Relaxed structures from a DFT study of S on Si's site at the coherent twin boundary on (111) in SiC (F-43m)

They can include metastable forms and reference structures, such as a clean host or a free molecule. Learned potentials proposed many of the starting structures, and made any amorphous part.

A guest at one site (C168SSi167), relaxed in r2SCAN:
336
Lattice="9.2414 -5.3355 0 0 10.671 0 0 0 35.2273" pbc="T T T"
C 4.619 -2.667 1.867
C 7.698 -2.666 1.865
C -0.001 0 1.863
C 3.081 0 1.863
C 6.16 0.002 1.867
C 1.54 2.669 1.863
C 4.623 2.67 1.865
C 7.703 2.669 1.867
C -0.001 5.334 1.867
C 3.081 5.334 1.867
C 6.162 5.337 1.867
C 1.54 8 1.865
Si 6.158 -3.555 2.49
Si 9.24 -3.555 2.483
Si 4.62 -0.889 2.489
Si 7.699 -0.887 2.49
Si 3.082 1.78 2.483
Si 6.164 1.78 2.49
Si 1.54 4.446 2.489
Si 4.623 4.449 2.49
Si 7.701 4.447 2.489
Si 0 7.111 2.49
Si 3.081 7.112 2.49
Si 1.54 9.78 2.483
C 6.157 -3.554 4.379
C 9.237 -3.554 4.367
C 4.62 -0.888 4.38
C 7.697 -0.886 4.379
C 3.085 1.781 4.367
C 6.165 1.782 4.379
C 1.54 4.446 4.38
C 4.625 4.449 4.379
C 7.702 4.448 4.38
C 0 7.11 4.379
C 3.08 7.109 4.379
C 1.54 9.778 4.367
Si 7.697 -4.44 4.994
Si 6.159 -1.777 5.008
Si 9.234 -1.777 4.993
Si 1.54 0.89 4.963
Si 4.625 0.896 4.993
Si 7.701 0.89 5.008
Si 3.088 3.558 4.993
Si 6.163 3.559 5.008
Si 1.541 6.223 5.008
Si 4.621 6.225 5.008
Si 0.003 8.887 4.994
Si 3.078 8.887 4.993
C 1.541 0.89 6.846
C 7.697 -4.439 6.882
C 6.158 -1.776 6.901
C 9.233 -1.777 6.881
C 4.626 0.897 6.881
C 7.702 0.89 6.904
C 3.089 3.559 6.881
C 6.165 3.56 6.901
C 1.541 6.221 6.901
C 4.621 6.226 6.904
C 0.004 8.886 6.882
C 3.078 8.885 6.881
Si 4.617 -2.664 7.531
Si 7.699 -2.665 7.524
Si 3.084 -0.001 7.454
Si 6.157 0.003 7.531
Si 1.541 2.672 7.454
Si 4.624 2.67 7.524
Si 7.706 2.672 7.532
Si 0.001 5.331 7.531
Si 3.08 5.331 7.531
Si 6.166 5.338 7.532
Si 9.239 5.335 7.454
Si 1.541 8.001 7.524
C 3.04 0.025 9.349
C 1.541 2.621 9.349
C 4.604 -2.651 9.43
C 7.696 -2.663 9.424
C 0.044 0.026 9.35
C 6.14 0.008 9.43
C 4.627 2.672 9.424
C 7.719 2.685 9.43
C 0.006 5.314 9.43
C 3.076 5.314 9.43
C 6.184 5.343 9.43
C 1.541 7.998 9.424
S 1.543 0.891 9.867
Si 7.709 -4.421 10.082
Si 6.152 -1.772 10.07
Si 9.225 -1.795 10.082
Si 4.615 0.914 10.081
Si 7.702 0.89 10.071
Si 3.098 3.54 10.081
Si 6.172 3.564 10.071
Si 1.541 6.214 10.07
Si 4.621 6.226 10.071
Si 0.025 8.888 10.082
Si 3.057 8.887 10.082
C 7.714 -4.442 11.957
C 3.071 -1.768 11.957
C 6.159 -1.777 11.952
C 4.607 0.893 11.957
C 7.701 0.89 11.953
C 0.004 3.544 11.957
C 3.077 3.544 11.957
C 6.164 3.559 11.952
C 1.54 6.222 11.952
C 4.621 6.225 11.953
C 0.01 8.903 11.957
C 1.539 0.889 12.309
Si 6.165 -3.556 12.59
Si 4.614 -0.885 12.589
Si 7.702 -0.893 12.59
Si 6.157 1.78 12.59
Si 1.54 4.439 12.589
Si 4.62 4.442 12.59
Si 7.708 4.451 12.589
Si 0.003 7.118 12.59
Si 3.077 7.118 12.59
Si 1.54 -0.872 12.655
Si 0.014 1.771 12.655
Si 3.065 1.77 12.655
C 6.158 -3.553 14.476
C 9.211 -3.538 14.534
C 4.616 -0.886 14.474
C 7.696 -0.888 14.476
C 3.111 1.797 14.534
C 6.164 1.783 14.475
C 1.54 4.441 14.474
C 4.625 4.447 14.475
C 7.706 4.45 14.474
C 0.002 7.11 14.476
C 3.079 7.11 14.476
C 1.541 9.747 14.534
Si 4.617 -2.666 15.105
Si 7.687 -2.659 15.132
Si 0.004 0.003 15.124
Si 3.077 0.003 15.124
Si 6.158 0.003 15.105
Si 1.54 2.664 15.124
Si 4.634 2.676 15.132
Si 7.705 2.67 15.104
Si -0.001 5.332 15.105
Si 3.081 5.332 15.105
Si 6.164 5.339 15.104
Si 1.54 7.988 15.132
C 4.617 -2.666 16.992
C 7.688 -2.66 17.013
C 3.082 -0.001 17.007
C 6.158 0.003 16.992
C 9.24 -0.003 16.992
C 1.54 2.67 17.007
C 4.633 2.675 17.013
C 7.704 2.669 16.992
C 3.081 5.333 16.992
C 6.163 5.338 16.992
C 9.239 5.335 17.007
C 1.54 7.989 17.013
Si 7.699 -4.443 17.627
Si 6.153 -1.774 17.629
Si 9.238 -1.778 17.627
Si 1.54 0.89 17.628
Si 4.622 0.893 17.627
Si 7.701 0.89 17.618
Si 3.084 3.557 17.627
Si 6.168 3.562 17.629
Si 1.54 6.217 17.629
Si 4.62 6.225 17.618
Si 0.002 8.89 17.627
Si 3.078 8.89 17.627
C 7.7 -4.445 19.513
C 6.155 -1.775 19.513
C 9.24 -1.778 19.513
C 1.54 0.89 19.513
C 4.622 0.89 19.513
C 7.701 0.89 19.506
C 3.082 3.558 19.513
C 6.166 3.56 19.513
C 1.54 6.219 19.513
C 4.62 6.225 19.506
C 0 8.891 19.513
C 3.08 8.891 19.513
Si 6.159 -3.555 20.135
Si 1.54 -0.89 20.137
Si 4.618 -0.888 20.139
Si 7.699 -0.888 20.135
Si -0.001 1.779 20.137
Si 3.081 1.779 20.137
Si 6.162 1.78 20.135
Si 1.54 4.444 20.139
Si 4.622 4.447 20.135
Si 7.703 4.448 20.139
Si 0 7.112 20.135
Si 3.08 7.112 20.135
C 6.16 -3.556 22.021
C 1.54 -0.889 22.023
C 4.619 -0.888 22.024
C 7.7 -0.888 22.021
C -0.001 1.779 22.023
C 3.08 1.779 22.023
C 6.161 1.779 22.021
C 1.54 4.445 22.024
C 4.621 4.447 22.021
C 7.702 4.447 22.024
C 0 7.113 22.021
C 3.08 7.113 22.021
Si 4.62 -2.667 22.646
Si 7.7 -2.667 22.646
Si 0 0 22.648
Si 3.08 0.001 22.648
Si 6.16 0.001 22.646
Si 1.54 2.667 22.648
Si 4.621 2.668 22.646
Si 7.701 2.668 22.646
Si -0.001 5.335 22.646
Si 3.08 5.335 22.646
Si 6.161 5.336 22.646
Si 1.54 8.003 22.646
C 4.62 -2.668 24.532
C 7.7 -2.667 24.531
C 0 0 24.533
C 3.08 0 24.533
C 6.16 0 24.532
C 1.54 2.668 24.533
C 4.621 2.668 24.531
C 7.701 2.668 24.532
C -0.001 5.336 24.532
C 3.08 5.336 24.532
C 6.161 5.336 24.532
C 1.54 8.003 24.531
Si 7.701 -4.446 25.161
Si 3.08 -1.778 25.161
Si 6.16 -1.778 25.161
Si 1.54 0.889 25.162
Si 4.62 0.89 25.161
Si 7.701 0.889 25.161
Si -0.001 3.557 25.161
Si 3.08 3.557 25.161
Si 6.161 3.557 25.161
Si 1.54 6.225 25.161
Si 4.62 6.225 25.161
Si 0 8.893 25.161
C 7.701 -4.446 27.052
C 3.08 -1.778 27.052
C 6.16 -1.778 27.052
C 1.54 0.889 27.053
C 4.62 0.89 27.052
C 7.701 0.889 27.052
C -0.001 3.557 27.052
C 3.08 3.557 27.052
C 6.161 3.557 27.052
C 1.54 6.225 27.052
C 4.62 6.225 27.052
C 0 8.893 27.052
Si 4.62 -2.668 27.675
Si 7.701 -2.667 27.675
Si 0 0 27.675
Si 3.08 0 27.675
Si 6.16 0 27.675
Si 1.54 2.668 27.675
Si 4.62 2.668 27.675
Si 7.701 2.668 27.675
Si 0 5.336 27.675
Si 3.08 5.336 27.675
Si 6.161 5.336 27.675
Si 1.54 8.003 27.675
C 4.62 -2.668 29.56
C 7.701 -2.668 29.56
C 0 0 29.56
C 3.08 0 29.56
C 6.16 0 29.56
C 1.54 2.668 29.56
C 4.62 2.668 29.56
C 7.701 2.668 29.56
C -0.001 5.336 29.56
C 3.08 5.336 29.56
C 6.161 5.336 29.56
C 1.54 8.003 29.56
Si 6.16 -3.557 30.185
Si 1.54 -0.889 30.185
Si 4.62 -0.889 30.185
Si 7.701 -0.889 30.185
Si 0 1.779 30.185
Si 3.08 1.779 30.185
Si 6.161 1.779 30.185
Si 1.54 4.446 30.185
Si 4.62 4.447 30.185
Si 7.701 4.447 30.185
Si 0 7.114 30.185
Si 3.08 7.114 30.185
C 6.16 -3.557 32.071
C 1.54 -0.889 32.071
C 4.62 -0.889 32.071
C 7.7 -0.889 32.071
C 0 1.779 32.071
C 3.08 1.779 32.071
C 6.161 1.779 32.071
C 1.54 4.446 32.071
C 4.621 4.447 32.071
C 7.701 4.447 32.071
C 0 7.114 32.071
C 3.08 7.114 32.071
Si 7.701 -4.446 32.695
Si 3.08 -1.779 32.695
Si 6.16 -1.778 32.696
Si 1.54 0.89 32.695
Si 4.62 0.89 32.695
Si 7.701 0.89 32.696
Si -0.001 3.557 32.695
Si 3.08 3.557 32.695
Si 6.161 3.557 32.696
Si 1.54 6.225 32.696
Si 4.62 6.225 32.696
Si 0 8.892 32.695
C 7.701 -4.445 34.582
C 3.08 -1.779 34.582
C 6.159 -1.778 34.582
C 9.24 -1.778 34.582
C 1.54 0.89 34.582
C 4.621 0.89 34.582
C 7.701 0.89 34.583
C 3.081 3.557 34.582
C 6.162 3.558 34.582
C 1.54 6.224 34.582
C 4.62 6.225 34.583
C 0 8.892 34.582
Si 9.24 -5.336 35.205
Si 4.62 -2.667 35.206
Si 7.699 -2.667 35.205
Si 3.081 0 35.204
Si 6.16 0.001 35.207
Si 1.54 2.669 35.204
Si 4.622 2.669 35.205
Si 7.702 2.669 35.207
Si 0 5.335 35.206
Si 3.08 5.335 35.207
Si 6.162 5.336 35.207
Si 1.54 8.002 35.205

A guest at one site (C168SSi167), relaxed in r2SCAN:
336
Lattice="9.2414 -5.3355 0 0 10.671 0 0 0 35.2273" pbc="T T T"
C 7.69 -2.675 1.878
C 3.07 -0.005 1.879
C 6.151 -0.007 1.881
C 9.231 -0.01 1.876
C 1.53 2.662 1.879
C 4.609 2.661 1.882
C 7.689 2.66 1.877
C 3.069 5.331 1.881
C 6.148 5.329 1.877
C 9.23 5.329 1.877
C 1.528 7.998 1.878
C 4.607 8 1.876
Si 9.231 -3.564 2.506
Si 4.609 -0.894 2.508
Si 7.691 -0.898 2.508
Si 3.068 1.772 2.511
Si 6.15 1.772 2.51
Si 9.229 1.768 2.501
Si 1.53 4.439 2.508
Si 4.609 4.44 2.51
Si 7.688 4.439 2.504
Si 3.067 7.111 2.508
Si 6.145 7.109 2.501
Si 1.529 9.777 2.506
C 9.228 -3.565 4.393
C 4.607 -0.894 4.397
C 7.69 -0.901 4.398
C 3.064 1.77 4.402
C 6.147 1.771 4.399
C 9.226 1.762 4.382
C 1.529 4.438 4.397
C 4.607 4.439 4.399
C 7.688 4.439 4.387
C 3.064 7.111 4.398
C 6.138 7.109 4.382
C 1.526 9.775 4.393
Si 6.147 -1.788 5.02
Si 9.232 -1.79 5.024
Si 1.52 0.878 5.029
Si 4.606 0.883 5.027
Si 7.689 0.878 5.022
Si 3.068 3.548 5.027
Si 9.228 3.538 5.008
Si 6.151 3.552 5.025
Si 1.524 6.218 5.02
Si 4.604 6.22 5.022
Si 7.677 6.223 5.008
Si 3.065 8.891 5.024
C 6.145 -1.787 6.908
C 9.237 -1.792 6.922
C 1.502 0.868 6.93
C 4.602 0.882 6.923
C 7.686 0.874 6.908
C 3.065 3.545 6.923
C 9.23 3.523 6.872
C 6.152 3.552 6.912
C 1.525 6.216 6.908
C 4.6 6.22 6.908
C 7.665 6.232 6.872
C 3.066 8.896 6.922
Si 7.687 -2.685 7.533
Si 3.047 0.006 7.532
Si 6.149 -0.013 7.541
Si 9.229 -0.011 7.538
Si 1.529 2.637 7.532
Si 4.617 2.666 7.544
Si 7.694 2.659 7.546
Si 3.063 5.332 7.541
Si 6.149 5.334 7.546
Si 9.154 5.285 7.54
Si 1.518 8 7.533
Si 4.605 7.999 7.538
C 8.908 5.144 9.289
C 7.687 -2.688 9.428
C 4.591 -2.649 9.433
C 6.156 -0.027 9.436
C 7.667 2.59 9.439
C 4.625 2.671 9.439
C 0.001 5.301 9.433
C 3.054 5.345 9.436
C 6.076 5.346 9.439
C 1.515 8.002 9.428
C 3.114 0.05 9.477
C 1.6 2.673 9.477
Si 9.181 3.54 10.023
Si 7.656 6.182 10.023
Si 6.149 -1.792 10.058
Si 9.214 -1.804 10.067
Si 7.691 0.848 10.061
Si 4.672 0.912 10.081
Si 3.126 3.591 10.081
Si 6.167 3.561 10.051
Si 1.522 6.222 10.058
Si 4.579 6.237 10.061
Si 3.044 8.882 10.067
S 1.736 1.003 10.157
C 7.708 -4.446 11.93
C 3.084 -1.771 11.946
C 6.166 -1.778 11.946
C 0.008 3.557 11.946
C 6.172 3.564 11.946
C 1.543 6.23 11.946
C 0.003 8.899 11.93
C 1.622 0.937 11.958
C 4.65 0.899 11.96
C 7.713 0.883 11.95
C 3.103 3.578 11.96
C 4.621 6.239 11.95
Si 6.17 -3.555 12.569
Si 9.229 -3.548 12.557
Si 4.634 -0.884 12.576
Si 7.705 -0.887 12.578
Si 3.148 1.818 12.605
Si 6.187 1.789 12.582
Si 1.551 4.456 12.576
Si 4.642 4.465 12.582
Si 7.713 4.453 12.567
Si 0.006 7.121 12.569
Si 3.084 7.117 12.578
Si 1.541 9.768 12.557
C 1.552 -0.869 14.444
C 0.023 1.779 14.444
C 6.174 -3.551 14.459
C 4.632 -0.883 14.461
C 7.713 -0.886 14.462
C 3.106 1.794 14.478
C 6.178 1.787 14.468
C 1.55 4.454 14.461
C 4.636 4.457 14.468
C 7.713 4.453 14.46
C 0.011 7.123 14.459
C 3.089 7.123 14.462
Si 4.633 -2.662 15.089
Si 7.715 -2.664 15.084
Si 0.009 0.006 15.084
Si 3.096 0.01 15.089
Si 6.173 0.007 15.091
Si 1.556 2.677 15.089
Si 4.644 2.682 15.103
Si 7.715 2.677 15.092
Si 0.01 5.344 15.089
Si 3.092 5.344 15.091
Si 6.176 5.344 15.092
Si 1.55 8.014 15.084
C 4.632 -2.662 16.976
C 7.715 -2.664 16.971
C 0.012 0.007 16.972
C 3.091 0.007 16.975
C 6.171 0.006 16.977
C 1.551 2.674 16.975
C 4.635 2.677 16.985
C 7.713 2.675 16.979
C 0.01 5.343 16.976
C 3.09 5.343 16.977
C 6.173 5.343 16.979
C 1.55 8.014 16.971
Si 7.713 -4.44 17.605
Si 3.091 -1.772 17.603
Si 6.172 -1.774 17.602
Si 1.551 0.896 17.604
Si 4.631 0.896 17.606
Si 7.711 0.896 17.605
Si 0.011 3.564 17.603
Si 3.091 3.564 17.606
Si 6.174 3.565 17.61
Si 1.55 6.233 17.602
Si 4.631 6.231 17.605
Si 0.01 8.9 17.605
C 7.711 -4.441 19.491
C 3.089 -1.773 19.49
C 6.17 -1.774 19.49
C 1.549 0.895 19.49
C 4.629 0.894 19.492
C 7.709 0.895 19.492
C 0.008 3.562 19.49
C 3.088 3.563 19.492
C 6.17 3.563 19.495
C 1.548 6.231 19.49
C 4.629 6.23 19.492
C 0.009 8.899 19.491
Si 6.169 -3.552 20.12
Si 1.549 -0.884 20.12
Si 4.629 -0.885 20.119
Si 7.709 -0.884 20.12
Si 0.008 1.784 20.12
Si 3.088 1.783 20.12
Si 6.169 1.784 20.121
Si 1.548 4.452 20.119
Si 4.629 4.451 20.121
Si 7.71 4.452 20.121
Si 0.008 7.12 20.12
Si 3.088 7.119 20.12
C 6.167 -3.553 22.006
C 1.546 -0.885 22.006
C 4.627 -0.886 22.006
C 7.707 -0.886 22.006
C 0.006 1.782 22.006
C 3.086 1.782 22.007
C 6.167 1.782 22.007
C 1.546 4.45 22.006
C 4.626 4.45 22.007
C 7.707 4.45 22.008
C 0.006 7.118 22.006
C 3.086 7.118 22.006
Si 4.626 -2.665 22.635
Si 7.706 -2.664 22.635
Si 0.006 0.004 22.635
Si 3.086 0.003 22.635
Si 6.166 0.003 22.635
Si 1.545 2.672 22.635
Si 4.626 2.671 22.635
Si 7.706 2.671 22.635
Si 0.005 5.339 22.635
Si 3.085 5.339 22.635
Si 6.166 5.339 22.635
Si 1.545 8.007 22.635
C 4.624 -2.666 24.521
C 7.704 -2.666 24.521
C 0.003 0.002 24.521
C 3.084 0.002 24.521
C 6.164 0.002 24.521
C 1.543 2.67 24.521
C 4.624 2.67 24.521
C 7.704 2.67 24.521
C 0.003 5.338 24.521
C 3.083 5.338 24.521
C 6.164 5.338 24.521
C 1.543 8.005 24.521
Si 7.704 -4.444 25.154
Si 3.083 -1.777 25.154
Si 6.163 -1.777 25.154
Si 1.543 0.891 25.154
Si 4.623 0.891 25.154
Si 7.704 0.891 25.154
Si 0.002 3.559 25.154
Si 3.083 3.559 25.154
Si 6.163 3.559 25.154
Si 1.543 6.227 25.154
Si 4.623 6.227 25.154
Si 0.002 8.894 25.154
C 7.701 -4.446 27.046
C 3.08 -1.778 27.046
C 6.161 -1.778 27.046
C 1.54 0.89 27.046
C 4.621 0.89 27.046
C 7.701 0.889 27.046
C 0 3.557 27.046
C 3.08 3.557 27.046
C 6.161 3.557 27.046
C 1.54 6.225 27.046
C 4.621 6.225 27.046
C 0 8.893 27.046
Si 4.62 -2.668 27.673
Si 7.701 -2.668 27.673
Si 0 0 27.673
Si 3.08 0 27.673
Si 6.16 0 27.673
Si 1.54 2.668 27.673
Si 4.62 2.668 27.673
Si 7.701 2.668 27.673
Si 0 5.336 27.673
Si 3.08 5.336 27.673
Si 6.16 5.336 27.673
Si 1.54 8.003 27.673
C 7.698 -2.669 29.559
C 3.078 -0.001 29.559
C 6.158 -0.001 29.559
C 9.239 -0.001 29.559
C 1.537 2.666 29.559
C 4.618 2.666 29.559
C 7.698 2.666 29.559
C 3.078 5.334 29.559
C 6.158 5.334 29.559
C 9.238 5.334 29.559
C 1.537 8.002 29.559
C 4.618 8.002 29.559
Si 9.238 -3.559 30.188
Si 4.617 -0.891 30.188
Si 7.698 -0.891 30.188
Si 3.077 1.777 30.189
Si 6.158 1.777 30.188
Si 9.238 1.777 30.188
Si 1.537 4.445 30.188
Si 4.617 4.445 30.188
Si 7.698 4.445 30.188
Si 3.077 7.112 30.188
Si 6.158 7.112 30.188
Si 1.537 9.78 30.188
C 9.236 -3.56 32.074
C 4.615 -0.892 32.075
C 7.696 -0.892 32.075
C 3.075 1.776 32.075
C 6.155 1.775 32.075
C 9.236 1.775 32.075
C 1.535 4.443 32.075
C 4.615 4.443 32.075
C 7.695 4.443 32.075
C 3.075 7.111 32.075
C 6.155 7.111 32.075
C 1.534 9.779 32.074
Si 6.155 -1.782 32.704
Si 9.235 -1.782 32.703
Si 1.534 0.886 32.704
Si 4.615 0.886 32.704
Si 7.695 0.886 32.704
Si 3.075 3.554 32.704
Si 6.154 3.554 32.704
Si 9.235 3.554 32.703
Si 1.534 6.222 32.704
Si 4.614 6.222 32.704
Si 7.695 6.221 32.703
Si 3.074 8.89 32.703
C 6.152 -1.783 34.591
C 9.233 -1.784 34.589
C 1.532 0.885 34.59
C 4.613 0.885 34.592
C 7.693 0.884 34.59
C 3.072 3.553 34.592
C 6.152 3.552 34.59
C 9.232 3.552 34.59
C 1.532 6.22 34.591
C 4.612 6.221 34.59
C 7.692 6.22 34.59
C 3.071 8.889 34.589
Si 7.692 -2.673 35.218
Si 3.072 -0.004 35.219
Si 6.153 -0.005 35.22
Si 9.233 -0.007 35.218
Si 1.532 2.663 35.219
Si 4.612 2.663 35.221
Si 7.691 2.662 35.218
Si 3.072 5.331 35.22
Si 6.151 5.33 35.218
Si 9.232 5.331 35.218
Si 1.531 7.999 35.218
Si 4.61 8 35.218
